Relaxed crystal structures

LiFeO2 (Pmc21), relaxed in r2SCAN+U:
{"group": "Pmc2_1", "cell": {"a": 3.161, "b": 5.496, "c": 5.043}, "sites": [["Fe", "2a", 0, 0.3288, 0], ["Li", "2b", 0.5, 0.833, -0.004], ["O", "2a", 0, 0.3487, 0.3719], ["O", "2b", 0.5, 0.8255, 0.3894]]}

LiFeO2 (Immm), relaxed in r2SCAN+U:
{"group": "Immm", "cell": {"a": 3.651, "b": 3.204, "c": 18.376}, "sites": [["Fe", "4i", 0, 0, 0.1399], ["Li", "4i", 0, 0, 0.2985], ["O", "4j", 0.5, 0, 0.1188], ["O", "4j", 0.5, 0, 0.3015]]}

LiFeO2 (P4/mbm), relaxed in r2SCAN+U:
{"group": "P4/mbm", "cell": {"a": 6.79, "c": 3.897}, "sites": [["Fe", "4g", 0.1507, 0.6507, 0], ["Li", "4h", 0.3574, 0.8574, 0.5], ["O", "4g", 0.3555, 0.8555, 0], ["O", "4h", 0.1555, 0.6555, 0.5]]}
